Relaxed structures: amorphous SiO2/HfO2 with an oxide layer of 75% Mg and 25% Hg

Each slab has the added oxide between SiO2 below and HfO2 above. Learned potentials melted, quenched and relaxed it. DFT then relaxed only its middle, for up to 12 steps.

A slab (Hf24Hg2Mg6O104Si24), relaxed in r2SCAN:
160
Lattice="10.5 0 0 0 10.5 0 0 0 28" pbc="T T F"
O 7.251 0.693 5.124
O 4.544 0.043 5.208
O 0.292 7.362 5.155
O 9.718 9.804 5.24
O 3.735 7.748 5.349
O 1.915 9.595 5.279
O 5.562 2.706 5.598
O 0.119 4.393 5.572
Si 0.486 8.895 5.724
Si 3.477 9.357 5.73
Si 5.759 1.071 5.761
Si 8.717 0.44 5.856
O 9.642 1.796 5.854
O 4.323 5.068 5.854
Si 0.344 5.976 6.051
Si 3.5 6.407 6.311
Si 5.507 4.121 6.47
O 1.92 6.02 6.529
Si 10.071 3.192 6.567
O 6.832 5.11 6.601
O 9.479 6.137 6.981
O 8.721 3.647 7.331
O 8.28 10.356 7.327
O 5.866 0.78 7.357
O 0.529 8.757 7.358
O 3.595 9.379 7.358
Si 8.234 5.179 7.468
O 4.152 6.838 7.738
O 6.113 8.684 7.744
O 0.654 3.058 7.783
O 5.189 3.599 7.978
Si 6.819 10.139 8.011
Si 4.563 8.34 8.162
O 0.574 0.648 8.354
Si 0.458 9.596 8.73
O 7.962 5.415 9.025
Si 0.448 2.084 9.063
O 6.749 0.022 9.565
Si 5.188 3.696 9.562
O 9.509 9.416 9.565
O 9.545 2.228 9.846
O 4.665 8.38 9.816
O 6.309 2.621 9.969
O 3.711 3.307 10.018
O 1.223 8.761 9.957
O 7.206 7.594 10.124
O 1.527 2.159 10.238
Si 8.207 6.327 10.339
O 9.764 6.849 10.28
O 5.496 5.048 10.381
Si 6.499 1.199 10.625
Si 10.224 8.36 10.614
Si 5.865 8.04 10.906
Si 2.472 3.205 11.016
Si 9.292 2.076 11.449
O 1.666 4.541 11.405
O 7.861 1.252 11.514
O 5.333 0.996 11.747
O 7.877 5.685 11.76
O 6.387 9.297 11.801
Si 5.439 5.302 12.005
O 5.446 6.933 12.029
O 9.331 3.434 12.22
O 9.87 8.683 12.158
O 10.111 0.91 12.265
O 2.982 2.47 12.386
Mg 8.473 10.037 12.372
O 3.948 5.004 12.694
O 6.121 4.007 12.826
Si 5.64 10.345 12.945
Hf 1.962 5.646 13.04
O 2.172 7.702 13.225
O 4.393 9.353 13.337
O 10.46 6.005 13.402
Hg 1.207 1.435 13.504
Hf 8.77 4.878 13.499
Hf 4.56 2.938 13.565
Mg 0.21 7.965 13.775
O 7.118 10.258 13.806
Si 3.071 8.798 14.096
O 5.239 1.138 14.175
O 2.116 10.057 14.482
O 7.393 5.809 14.681
O 2.158 4.873 14.813
O 2.746 2.381 15.027
O 9.151 3.68 15.039
Mg 7.979 7.493 15.341
O 4.568 3.939 15.401
O 3.425 8.065 15.479
O 9.796 8.182 15.456
Hf 6.431 0.168 15.702
Si 2.939 3.848 15.79
Mg 2.829 0.659 15.994
Mg 6.124 5.029 16.004
O 6.588 8.708 15.963
Hg 10.271 2.429 16.054
O 4.703 0.525 16.734
O 7.899 0.916 16.715
O 1.098 1.127 16.911
O 4.91 6.364 17.084
O 1.229 6.453 17.076
O 2.525 4.019 17.337
O 8.224 6.93 17.309
Hf 3.075 7.451 17.346
Hf 10.231 7.86 17.391
O 1.617 8.915 17.747
O 6.735 4.405 17.799
Hf 6.241 7.829 17.774
O 9.939 4.185 18.223
O 4.385 8.706 18.263
O 9.683 9.529 18.327
Hf 1.042 0.167 18.643
Hf 8.209 0.465 18.649
Hf 1.166 5.126 18.59
Hf 8.278 5.273 18.618
O 6.739 9.529 18.637
Hf 4.85 0.151 18.73
Mg 4.979 5.237 18.801
O 2.972 0.91 19.097
O 2.983 6.246 19.092
O 10.113 6.589 19.134
O 6.42 1.419 19.199
O 9.97 1.378 19.209
O 6.542 6.521 19.27
O 1.248 0.028 20.816
O 4.745 0.024 20.817
O 8.244 0.027 20.814
O 1.247 5.277 20.819
O 4.746 5.275 20.817
O 8.244 5.277 20.82
O 1.247 2.554 21.011
O 4.745 2.551 21.012
O 8.245 2.553 21.011
O 1.245 7.802 21.01
O 4.745 7.799 21.011
O 8.245 7.802 21.011
Hf 2.995 1.437 21.302
Hf 6.495 1.437 21.302
Hf 9.995 1.439 21.298
Hf 2.994 6.686 21.3
Hf 6.494 6.686 21.302
Hf 9.994 6.688 21.302
Hf 1.247 4.022 22.402
Hf 4.746 4.021 22.4
Hf 8.246 4.022 22.402
Hf 1.246 9.272 22.398
Hf 4.746 9.27 22.401
Hf 8.246 9.273 22.398
O 2.995 0.063 22.774
O 6.496 0.063 22.773
O 9.995 0.065 22.768
O 2.996 2.872 22.829
O 6.496 2.872 22.828
O 9.995 2.874 22.826
O 2.996 5.313 22.773
O 6.493 5.313 22.774
O 9.995 5.316 22.775
O 2.994 8.122 22.825
O 6.496 8.122 22.827
O 9.995 8.125 22.826

A slab (Hf24Hg2Mg6O104Si24), relaxed in r2SCAN:
160
Lattice="10.5 0 0 0 10.5 0 0 0 28" pbc="T T F"
O 6.674 5.241 5.056
O 9.338 4.465 5.197
O 5.724 2.921 5.3
O 8.583 6.984 5.286
O 5.652 0.36 5.43
O 3.814 4.537 5.511
O 0.122 8.522 5.528
O 7.84 9.416 5.524
O 0.932 2.723 5.573
Si 8.158 5.497 5.686
O 5.369 8.294 5.676
O 1.144 0.239 5.771
Si 5.435 4.437 5.755
O 3.397 1.702 5.864
O 3.029 6.829 5.892
Si 9.041 8.372 5.942
Si 5.002 1.686 6.046
Si 6.322 9.556 6.09
Si 0.051 3.935 6.151
Si 1.845 1.586 6.273
O 1.177 5.092 6.373
O 2.973 9.179 6.417
Si 1.333 9.261 6.374
Si 2.759 5.348 6.474
Si 4.019 7.942 6.508
O 5.596 4.886 7.317
O 8.157 5.403 7.313
O 9.838 3.473 7.545
O 5.412 1.902 7.592
O 8.956 8.503 7.564
O 6.14 9.698 7.708
O 1.737 1.59 7.893
O 4.577 7.365 7.945
O 0.969 8.95 7.931
O 3.217 5.222 8.057
Si 8.679 4.283 8.364
Si 4.744 5.787 8.37
O 9.903 0.354 8.626
Si 9.995 9.21 8.576
Si 0.43 1.61 8.85
O 7.448 3.324 8.822
Si 6.134 2.358 9.004
Si 5.972 9.991 9.279
O 6.662 0.93 9.613
O 9.417 4.921 9.625
O 4.399 9.97 9.727
O 5.144 5.585 9.897
O 0.366 2.544 10.047
O 5.098 3.024 10.01
O 10.067 8.621 10.059
O 6.806 8.868 10.102
O 2.343 8.319 10.364
Si 4.555 4.325 10.888
Hg 8.418 6.056 10.937
Si 3.627 9.155 10.923
O 3 4.354 11.037
Mg 1.056 4.458 11.002
Si 0.847 7.947 10.958
O 0.6 6.41 11.125
O 4.778 8.223 11.59
Si 6.398 8.39 11.63
O 3.007 10.161 12.045
O 7.286 7.169 12.131
O 5.48 4.398 12.241
Hg 9.142 10.214 12.168
O 0.674 8.906 12.274
O 0.031 3.663 12.476
O 0.726 1.014 12.597
O 6.844 9.65 12.589
Si 1.588 10.141 12.866
Si 0.717 2.535 13.357
O 2.201 2.867 13.884
Si 5.572 4.483 13.864
O 5.247 8.198 14.337
O 1.788 9.818 14.405
O 8.745 10.447 14.367
O 6.898 5.191 14.498
O 4.328 5.328 14.527
O 10.207 2.303 14.624
O 5.335 3.066 14.673
Hf 6.904 9.244 14.713
Mg 8.452 4.131 15.091
Si 9.155 1.255 15.322
Hf 3.404 8.503 15.289
O 5.967 0.174 15.448
O 7.911 2.299 15.394
Hf 3.301 3.64 15.359
Mg 5.865 6.516 15.643
O 1.685 7.456 15.591
O 7.478 7.882 16.077
Mg 0.647 9.352 16.091
Hf 6.027 1.908 16.416
O 3.73 2.025 16.433
O 1.66 4.33 16.41
O 10.073 0.544 16.504
O 9.387 5.004 16.516
O 3.111 9.914 16.52
Hf 0.565 6.079 16.641
O 4.377 7.5 16.677
O 4.015 4.549 17.189
O 10.12 7.938 17.239
O 7.649 0.926 17.449
O 6.747 3.541 17.677
Hf 3.115 0.725 17.992
O 5.213 0.954 18.089
O 6.389 6.355 18.08
Hf 8.152 7.705 18.06
O 1.484 2.205 18.299
Mg 8.657 4.298 18.302
Hf 2.317 4.12 18.379
O 1.294 5.946 18.445
O 1.277 10.08 18.453
Hf 10.283 0.929 18.557
Hf 5.367 4.586 18.609
Hf 4.821 7.831 18.573
O 6.559 8.926 18.6
Hf 6.819 0.33 19.017
Mg 0.69 8.247 18.964
O 9.183 2.556 19.141
O 8.865 6.192 19.092
O 3.844 9.512 19.147
O 9.029 9.668 19.12
O 3.867 2.973 19.167
O 3.943 6.095 19.2
O 5.243 0.869 20.76
O 10.495 0.877 20.765
O 5.237 4.372 20.755
O 10.489 4.386 20.762
O 5.245 7.867 20.763
O 10.496 7.891 20.772
O 2.708 4.375 20.948
O 2.714 0.875 20.957
O 7.964 0.876 20.961
O 7.96 4.381 20.955
O 2.715 7.878 20.96
O 7.966 7.88 20.967
Hf 3.824 2.626 21.237
Hf 9.074 2.63 21.242
Hf 3.828 6.124 21.238
Hf 3.83 9.626 21.244
Hf 9.079 6.13 21.251
Hf 9.082 9.63 21.256
Hf 1.241 0.879 22.35
Hf 6.49 0.873 22.348
Hf 1.24 4.379 22.345
Hf 6.486 4.374 22.343
Hf 1.246 7.88 22.355
Hf 6.491 7.873 22.352
O 5.189 2.625 22.714
O 10.44 2.638 22.716
O 5.193 6.118 22.717
O 10.447 6.134 22.725
O 5.194 9.622 22.721
O 10.446 9.638 22.736
O 2.384 2.629 22.767
O 7.631 2.626 22.767
O 2.39 6.125 22.766
O 7.636 6.123 22.776
O 2.389 9.63 22.772
O 7.636 9.627 22.778

A slab (Hf24Hg2Mg6O104Si24), relaxed in r2SCAN:
160
Lattice="10.5 0 0 0 10.5 0 0 0 28" pbc="T T F"
O 9.456 5.36 5.073
O 6.75 5.894 5.095
O 4.896 7.964 5.069
O 4.37 0.25 5.37
O 0.571 7.324 5.37
O 1.628 4.806 5.456
O 4.18 5.397 5.527
O 2.514 9.02 5.471
Si 5.356 6.507 5.688
O 6.089 2.103 5.836
O 3.513 2.834 5.814
Si 0.357 5.767 5.809
Si 4.083 9.208 5.794
O 0.042 10.028 5.824
Si 8.049 5.33 5.9
Si 1.043 8.726 6.03
Si 3.06 4.377 6.128
Si 4.574 1.642 6.188
O 7.927 3.803 6.408
O 8.487 1.21 6.605
Si 7.349 2.369 6.817
Si 9.803 0.37 7.028
O 8.207 6.273 7.221
O 5.62 6.753 7.271
O 0.142 5.611 7.429
O 4.476 9.098 7.374
O 1.114 8.47 7.622
O 0.369 1.413 7.732
O 4.504 1.344 7.792
O 2.906 4.525 7.751
Si 4.758 7.742 8.208
O 9.441 9.755 8.156
Si 9.351 6.058 8.334
O 6.78 2.412 8.353
O 3.315 7.041 8.375
Si 0.017 8.71 8.78
Si 2.715 5.627 8.975
Si 5.442 1.972 9.07
O 9.743 7.412 9.188
Si 0.705 0.993 9.295
O 9.009 4.915 9.352
O 5.633 8.01 9.529
Mg 3.734 10.486 9.559
O 4.889 3.325 9.704
O 1.33 5.662 9.809
O 0.64 9.8 9.847
O 2.19 1.172 9.858
O 10.047 1.733 10.105
O 5.425 0.815 10.18
O 3.714 5.476 10.234
O 6.217 5.542 10.599
Si 4.93 4.568 10.711
Mg 10.293 4.588 10.69
Si 6.243 7.147 10.807
O 3.118 9.181 10.942
O 7.752 7.546 11.133
Mg 1.606 0.006 11.614
Si 9.609 1.961 11.686
O 8.062 2.185 11.796
Hg 1.493 6.901 11.812
O 10.007 6.089 11.906
O 5.184 7.57 11.976
Mg 6.596 0.944 12.057
O 0.15 3.146 12.119
O 4.61 4.122 12.195
Si 4.027 8.662 12.183
Si 8.826 7.145 12.314
O 10.206 0.553 12.419
O 9.728 8.501 12.551
O 4.728 10.025 12.746
O 2.536 1.081 12.988
O 7.684 10.161 12.962
O 2.873 7.985 13.179
Si 9.21 9.924 13.223
O 5.084 1.95 13.439
Si 3.992 0.732 13.579
Mg 1.492 2.77 13.576
O 7.987 6.589 13.554
Si 4.728 3.596 13.719
O 3.213 3.655 14.332
O 5.902 4.371 14.446
O 9.756 9.854 14.737
Hg 3.15 6.963 15.035
O 3.955 0.125 15.059
Hf 7.417 5.541 15.183
O 0.834 3.103 15.365
O 8.625 4.151 15.644
O 8.528 7.081 16.302
O 1.144 7.762 16.296
Hf 9.795 8.638 16.281
O 3.628 5.551 16.406
Si 3.557 0.7 16.505
Hf 2.41 3.833 16.478
O 3.882 2.31 16.617
Hf 9.724 2.954 16.729
O 6.22 6.075 16.687
O 2.034 0.383 16.813
O 8.558 1.474 17.09
O 8.13 9.382 17.224
O 1.261 5.35 17.366
O 4.689 0.25 17.595
Hf 6.961 7.728 17.7
O 4.881 7.869 17.744
O 1.076 2.772 17.886
O 0.096 9.215 18.133
Hf 4.678 5.674 18.239
Hf 1.402 7.518 18.292
O 9.365 4.023 18.449
O 3.377 4.011 18.457
O 5.916 3.998 18.457
Hf 4.718 2.413 18.589
Hf 8.099 0.313 18.662
Hf 1.283 0.364 18.696
O 2.567 9.167 18.913
Hf 0.721 4.5 18.999
Hf 4.596 9.366 19.045
Mg 7.651 4.654 19.085
O 6.612 9.224 19.134
O 6.629 6.429 19.225
O 10.395 6.517 19.241
O 3.02 6.58 19.234
O 9.952 1.079 19.307
O 3.052 1.364 19.329
O 6.489 1.46 19.256
O 1.254 0.019 20.889
O 4.764 0.019 20.89
O 8.255 0.018 20.893
O 1.254 5.269 20.889
O 4.761 5.27 20.891
O 8.255 5.267 20.893
O 1.253 2.543 21.082
O 4.756 2.544 21.084
O 8.253 2.542 21.09
O 1.256 7.794 21.081
O 4.758 7.794 21.085
O 8.256 7.793 21.087
Hf 3.006 1.43 21.373
Hf 6.505 1.427 21.378
Hf 10.003 1.428 21.376
Hf 3.006 6.68 21.373
Hf 6.507 6.677 21.377
Hf 10.005 6.679 21.375
Hf 1.255 4.014 22.471
Hf 4.756 4.014 22.473
Hf 8.254 4.013 22.476
Hf 1.257 9.264 22.471
Hf 4.759 9.264 22.474
Hf 8.257 9.263 22.476
O 3.007 0.056 22.842
O 10.006 0.056 22.848
O 3.004 5.306 22.843
O 6.505 5.304 22.85
O 10.004 5.306 22.847
O 6.506 0.054 22.852
O 3.003 2.866 22.897
O 6.502 2.863 22.903
O 10.006 2.865 22.9
O 3.006 8.116 22.898
O 6.507 8.113 22.902
O 10.009 8.115 22.899

A slab (Hf24Hg2Mg6O104Si24), relaxed in r2SCAN:
160
Lattice="10.5 0 0 0 10.5 0 0 0 28" pbc="T T F"
O 3.771 7.743 5.208
O 9.585 5.311 5.311
O 9.465 2.635 5.434
O 9.933 0.17 5.486
O 1.26 6.575 5.485
O 5.697 9.625 5.488
O 1.648 9.165 5.585
O 7.476 1.032 5.849
Si 2.315 7.725 5.904
O 9.752 8.157 5.864
Si 10.224 6.617 6.049
O 6.062 6.858 5.979
Si 5.131 8.196 5.995
Si 9.016 1.282 6.202
O 4.958 1.707 6.185
Si 9.757 3.975 6.239
Si 0.182 9.459 6.202
Si 6.038 0.501 6.311
O 5.662 4.224 6.553
O 0.708 3.971 6.956
Si 4.71 3.021 7.123
O 3.136 3.356 7.151
Si 5.891 5.716 7.153
O 8.655 4.036 7.428
O 2.402 7.455 7.514
O 9.818 6.382 7.621
O 4.741 8.423 7.565
O 9.345 1.273 7.823
O 0.458 9.829 7.777
O 6.136 0.165 7.871
Si 1.774 3.389 8.022
O 4.539 5.926 8.044
O 7.151 5.95 8.142
Si 8.667 5.42 8.262
Si 3.788 7.325 8.321
O 1.317 1.88 8.452
Si 0.189 0.711 8.611
O 5.104 2.772 8.667
O 7.837 9.018 9.199
O 1.611 4.321 9.258
Si 6.685 10.194 9.292
O 9.27 5.235 9.764
O 3.657 7.686 9.854
O 10.249 0.655 10.15
O 7.475 0.917 10.074
O 5.51 9.632 10.229
Si 4.69 3.111 10.293
O 9.934 7.72 10.319
O 3.745 4.438 10.486
Si 8.521 8.451 10.56
Si 2.125 4.608 10.757
Si 10.198 6.166 10.762
Si 8.833 0.696 10.946
O 1.307 6.04 10.916
Si 4.281 8.779 10.87
O 3.942 1.853 11.056
O 6.022 3.519 11.2
O 3.106 9.851 11.168
O 7.571 7.431 11.352
O 8.719 9.707 11.591
O 1.621 3.684 11.907
Si 3.236 0.716 12.052
O 4.774 7.928 12.134
O 8.986 1.731 12.175
O 9.476 5.831 12.199
Mg 0.302 2.563 12.526
O 1.704 1.063 12.571
Si 6.116 4.177 12.695
Si 8.151 6.66 12.674
O 6.833 5.676 12.93
O 4.639 4.605 13.231
O 4.207 0.326 13.301
Hg 7.395 1.039 13.52
O 6.941 3.286 13.745
Hf 4.771 6.74 13.699
O 8.531 7.541 13.92
Hg 0.586 0.096 14.114
O 10.23 3.541 14.205
O 3.246 7.827 14.404
O 1.987 5.366 14.693
O 5.884 7.953 14.801
Mg 3.818 3.978 14.914
Hf 4.371 9.627 14.947
O 6.355 0.055 14.988
Mg 8.352 3.885 14.961
Si 1.016 4.098 15.026
Mg 7.686 8.91 14.96
O 2.146 2.923 15.227
O 9.341 0.037 15.261
O 2.533 10.486 15.386
O 4.524 5.718 15.63
Hf 2.703 6.647 16.174
O 0.271 4.654 16.421
O 7.973 5.272 16.35
O 7.867 2.663 16.507
O 4.392 2.813 16.533
Mg 6.094 6.693 16.599
Hf 2.695 1.432 16.728
O 0.803 7.531 16.684
O 7.985 7.871 16.69
O 4.095 8.09 16.703
Mg 6.07 1.498 16.811
O 4.563 0.189 16.928
Hf 9.242 1.159 16.981
O 0.657 1.949 17.005
Hf 9.514 6.425 17.026
O 7.43 0.272 17.547
O 2.702 5.129 17.641
Hf 7.67 3.996 18.134
O 5.97 5.203 18.079
O 2.293 10.34 18.108
Hf 0.674 3.65 18.199
Hf 4.333 4.016 18.198
O 9.79 10.152 18.168
Hf 0.881 8.914 18.259
Hf 7.892 9.055 18.297
Hf 4.117 9.206 18.28
O 9.489 5.081 18.498
O 2.565 2.679 18.645
O 9.421 2.564 18.689
O 6.059 2.655 18.665
O 9.57 7.712 18.721
O 6.011 8.25 18.651
O 2.572 7.854 18.78
O 4.282 3.78 20.345
O 7.78 3.781 20.348
O 0.776 3.781 20.352
O 0.781 9.032 20.362
O 4.283 9.033 20.362
O 7.785 9.035 20.363
O 0.78 1.254 20.549
O 4.281 1.253 20.548
O 0.782 6.506 20.549
O 4.282 6.506 20.545
O 7.781 1.254 20.556
O 7.781 6.509 20.55
Hf 2.531 2.37 20.832
Hf 6.031 2.369 20.834
Hf 9.53 2.372 20.837
Hf 2.533 7.623 20.843
Hf 6.032 7.624 20.842
Hf 9.532 7.624 20.844
Hf 0.781 5.035 21.936
Hf 4.281 5.033 21.93
Hf 7.779 5.033 21.934
Hf 0.781 10.288 21.944
Hf 4.28 10.287 21.945
Hf 7.781 10.286 21.948
O 2.532 3.742 22.301
O 6.03 3.739 22.303
O 9.527 3.741 22.309
O 2.531 8.994 22.316
O 6.032 8.991 22.318
O 9.534 8.993 22.319
O 2.531 0.937 22.366
O 6.028 0.935 22.369
O 9.532 0.936 22.37
O 2.533 6.182 22.363
O 6.029 6.18 22.363
O 9.531 6.182 22.364

A slab (Hf24Hg2Mg6O104Si24), relaxed in r2SCAN:
160
Lattice="10.5 0 0 0 10.5 0 0 0 28" pbc="T T F"
O 0.125 0.099 5.045
O 0.422 7.996 5.102
O 8.546 9.056 5.348
O 2.744 9.601 5.252
O 8.246 1.367 5.469
Si 1.164 9.407 5.51
O 8.871 6.288 5.612
O 7.656 3.997 5.653
Si 9.131 0.048 5.751
Si 9.46 7.758 5.832
O 4.395 0.877 6.201
O 6.388 6.367 6.189
O 4.925 8.612 6.266
Si 7.702 5.45 6.388
Si 3.871 9.848 6.436
Si 7.792 2.586 6.459
O 3.899 6.18 6.909
Si 5.206 7.167 6.949
O 3.931 3.467 7.013
O 6.352 2.299 7.112
O 1.158 9.436 7.122
Si 4.771 2.083 7.245
O 9.299 10.493 7.381
O 9.624 7.905 7.468
O 8.867 2.793 7.67
Si 3.706 4.853 7.845
Si 10.282 9.322 7.928
O 7.91 5.144 7.993
O 3.472 9.816 8.024
O 2.251 5.004 8.543
O 5.641 7.363 8.514
O 4.45 1.598 8.758
Si 8.786 3.986 8.781
O 4.924 4.912 8.958
Si 3.195 0.52 9.089
O 1.845 1.338 9.108
O 10.304 4.374 9.171
O 10.423 9.182 9.525
Si 1.16 5.107 9.72
Si 5.152 6.385 9.707
O 0.706 6.622 10.1
O 8.117 3.417 10.152
O 3.806 6.594 10.523
O 3.484 10.425 10.598
Mg 1.296 2.307 10.688
O 6.408 6.657 10.731
Si 0.297 8.076 10.661
O 1.794 4.204 10.92
Hg 6.177 1.349 10.99
O 1.551 8.713 11.44
O 9.573 7.958 11.716
Si 2.325 10.09 11.734
Si 8.377 3.353 11.78
Mg 3.384 5.269 11.887
O 1.391 0.867 12.017
O 8.364 1.703 12.104
Si 6.012 7.327 12.146
O 5.469 8.883 12.102
O 9.878 3.811 12.2
O 7.207 4.119 12.507
O 4.503 3.589 12.555
O 5.008 0.938 12.847
O 7.976 9.832 12.782
O 5.036 6.325 12.922
Si 8.644 8.348 12.98
O 1.949 5.746 13.139
O 7.393 7.295 13.053
O 3.133 9.683 13.116
Si 4.745 9.811 13.233
Si 8.504 0.728 13.475
Si 4.302 2.34 13.582
Hf 0.484 4.506 13.711
Hf 5.801 4.674 13.873
O 2.819 2.161 14.002
O 9.932 0.341 14.128
Mg 1.242 1.146 14.17
O 9.307 8.19 14.426
Hg 1.961 7.266 14.498
O 7.566 1.37 14.591
O 5.284 9.523 14.679
O 5.35 2.716 14.789
O 9.964 5.608 14.796
O 0.327 2.908 14.967
O 4.167 5.146 14.963
O 7.246 4.526 15.265
Mg 8.242 6.519 15.412
O 1.406 0.066 15.799
Hf 10.212 9.441 15.852
Hf 6.977 2.616 16.068
O 1.022 7.918 16.18
Si 3.517 5.301 16.391
O 6.754 7.6 16.421
Hf 6.188 9.506 16.44
Si 10.451 2.876 16.539
O 1.936 4.967 16.513
O 8.268 9.818 16.52
Mg 0.281 6.105 16.684
O 8.984 2.186 16.814
O 3.732 6.838 16.885
O 3.911 0.308 17.103
O 9.096 6.956 17.179
O 4.151 4.069 17.341
O 6.565 0.885 17.412
O 1.124 2.227 17.433
O 10.163 4.288 17.366
Hf 2.011 0.323 17.752
O 6.953 3.848 17.803
O 10.482 10.166 17.873
Mg 2.321 3.641 18.187
Hf 8.647 0.284 18.327
Hf 7.54 7.33 18.337
O 5.516 8.978 18.33
Hf 8.707 3.873 18.682
Hf 4.048 7.464 18.725
O 5.769 6.257 18.795
Hf 4.825 0.632 18.853
Hf 5.207 4.296 19.001
O 2.939 1.783 19.117
O 2.885 9.208 19.098
O 8.049 9.113 19.215
O 8.395 2.032 19.323
O 5.538 2.345 19.344
O 3.191 5.537 19.254
O 8.218 5.652 19.32
O 4.226 0.369 20.87
O 9.478 0.37 20.882
O 4.226 3.876 20.875
O 9.477 3.873 20.883
O 4.226 7.369 20.872
O 9.479 7.367 20.882
O 1.699 0.369 21.068
O 6.951 0.37 21.072
O 1.697 3.873 21.062
O 6.952 3.871 21.072
O 1.696 7.367 21.068
O 6.95 7.371 21.074
Hf 2.815 2.122 21.35
Hf 8.068 2.12 21.362
Hf 2.817 5.62 21.354
Hf 8.068 5.622 21.366
Hf 2.814 9.118 21.352
Hf 8.066 9.121 21.364
Hf 0.234 0.369 22.463
Hf 5.476 0.369 22.456
Hf 0.234 3.869 22.463
Hf 5.48 3.871 22.459
Hf 0.232 7.368 22.466
Hf 5.476 7.37 22.46
O 4.184 2.121 22.824
O 9.438 2.12 22.837
O 4.182 5.629 22.833
O 9.436 5.626 22.842
O 4.183 9.122 22.825
O 9.439 9.122 22.835
O 1.381 2.122 22.879
O 6.625 2.12 22.883
O 1.38 5.615 22.886
O 6.624 5.619 22.888
O 1.381 9.117 22.885
O 6.625 9.121 22.888

A slab (Hf24Hg2Mg6O104Si24), relaxed in r2SCAN:
160
Lattice="10.5 0 0 0 10.5 0 0 0 28" pbc="T T F"
O 7.008 1.477 5.202
O 7.602 4.289 5.235
O 7.91 9.407 5.287
O 3.692 1.853 5.402
O 3.615 4.779 5.502
O 8.846 6.849 5.46
O 2.352 7.379 5.578
O 5.194 10.15 5.606
O 0.074 8.82 5.81
Si 6.789 10.482 5.846
O 2.514 9.981 5.904
Si 7.038 2.917 5.972
Si 9.007 8.393 6.013
Si 7.943 5.652 6.107
Si 3.836 0.393 6.156
Si 3.943 3.288 6.156
Si 2.973 6.073 6.325
Si 1.629 8.667 6.298
O 6.534 6.389 6.419
O 5.534 3.272 6.512
O 8.116 2.613 7.138
O 1.665 5.462 7.076
O 4.109 6.675 7.331
O 2.869 3.189 7.386
O 8.678 5.124 7.471
O 6.96 10.434 7.467
O 8.649 8.45 7.611
O 0.127 3.354 7.69
O 3.984 0.674 7.761
Si 5.672 6.67 7.751
Si 1.584 4.051 7.854
O 1.655 8.47 7.924
Si 9.042 3.619 7.986
O 6.181 8.06 8.446
Si 7.398 9.168 8.387
O 5.913 5.393 8.719
Si 1.404 9.19 9.335
Si 3.942 0.461 9.37
O 1.763 4.479 9.405
O 0.076 10.106 9.387
O 8.782 3.339 9.536
O 7.994 9.531 9.843
O 2.751 9.908 9.766
O 5.348 10.449 9.964
O 3.476 1.839 10.052
Si 5.685 5.135 10.316
O 5.276 3.599 10.528
Si 9.376 10.081 10.534
Hg 1.118 7.302 10.84
Si 9.377 2.68 10.887
Si 1.476 4.096 10.945
O 9.037 1.106 11.009
O 0.485 2.806 10.975
O 4.528 6.07 10.995
O 7.094 5.43 11.066
Si 4.079 2.763 11.239
Hg 5.516 9.218 11.535
O 2.864 3.756 11.674
O 0.749 5.326 11.713
O 9.916 9.123 11.691
O 8.785 3.636 12.057
O 2.879 7.737 12.291
Si 7.585 4.718 12.439
Si 4.186 6.763 12.45
O 4.549 1.976 12.529
O 5.544 7.634 12.835
O 6.391 4.113 13.304
Mg 10.253 4.873 13.386
O 8.381 5.699 13.473
Mg 9.874 9.104 13.62
O 3.737 5.923 13.755
O 7.995 8.915 13.786
O 2.791 0.19 13.908
O 6.005 0.266 14.142
O 10.475 0.52 14.131
Mg 2.147 7.22 14.142
O 8.187 2.271 14.311
O 0.15 3.129 14.339
Mg 7.042 7.144 14.297
Hf 4.34 1.384 14.401
O 0.622 6.116 14.601
O 1.089 8.83 14.629
Si 9.655 1.861 14.71
Mg 4.295 4.415 14.837
Si 7.13 9.822 14.805
Si 1.472 10.392 14.757
O 2.941 2.891 14.961
Hf 7.235 3.817 15.25
O 5.48 2.849 15.428
O 6.227 5.688 15.482
O 6.213 8.659 15.525
O 8.051 0.021 15.948
Hf 1.31 2.814 16.063
O 1.681 0.658 16.182
O 9.892 1.823 16.336
O 8.906 4.686 16.344
Hf 10.41 6.125 16.419
O 9.009 7.561 16.422
O 4.263 0.649 16.61
O 4.03 4.765 16.766
O 4.009 7.937 16.854
O 1.283 4.576 17.017
O 7.364 2.808 17.171
Hf 5.342 6.269 17.213
Hf 5.413 9.512 17.221
Mg 5.528 2.143 17.355
O 1.202 7.074 17.588
Hf 8.501 0.987 17.798
O 6.569 0.465 18.031
O 6.493 7.943 18.021
O 1.821 2.471 18.053
Hf 2.777 0.731 18.171
Hf 2.924 4.26 18.316
Hf 8.299 4.291 18.298
O 6.579 5.216 18.28
Hf 8.442 7.91 18.264
Hf 2.668 7.99 18.377
O 1.643 9.69 18.441
O 9.335 6.096 18.744
O 9.183 9.718 18.688
O 4.213 2.665 18.757
O 3.862 6.154 18.85
O 4.166 9.661 18.844
O 9.303 2.586 18.86
O 2.893 0.885 20.46
O 8.142 0.868 20.46
O 2.893 4.379 20.454
O 8.142 4.369 20.454
O 2.892 7.888 20.457
O 8.142 7.872 20.458
O 5.421 4.376 20.65
O 0.172 0.879 20.656
O 5.422 0.876 20.653
O 0.172 4.376 20.656
O 0.17 7.881 20.657
O 5.421 7.88 20.652
Hf 4.306 2.627 20.939
Hf 9.557 2.626 20.941
Hf 4.31 6.128 20.935
Hf 9.559 6.125 20.941
Hf 4.305 9.629 20.942
Hf 9.555 9.628 20.944
Hf 1.642 0.881 22.047
Hf 6.891 0.871 22.044
Hf 1.647 4.379 22.042
Hf 6.894 4.371 22.04
Hf 1.644 7.882 22.044
Hf 6.893 7.872 22.043
O 2.94 2.634 22.416
O 8.187 2.62 22.412
O 2.943 6.131 22.408
O 8.191 6.116 22.413
O 2.938 9.633 22.417
O 8.187 9.617 22.418
O 0.497 2.631 22.472
O 5.745 2.625 22.467
O 0.502 6.131 22.467
O 5.749 6.125 22.464
O 0.495 9.633 22.473
O 5.744 9.624 22.47
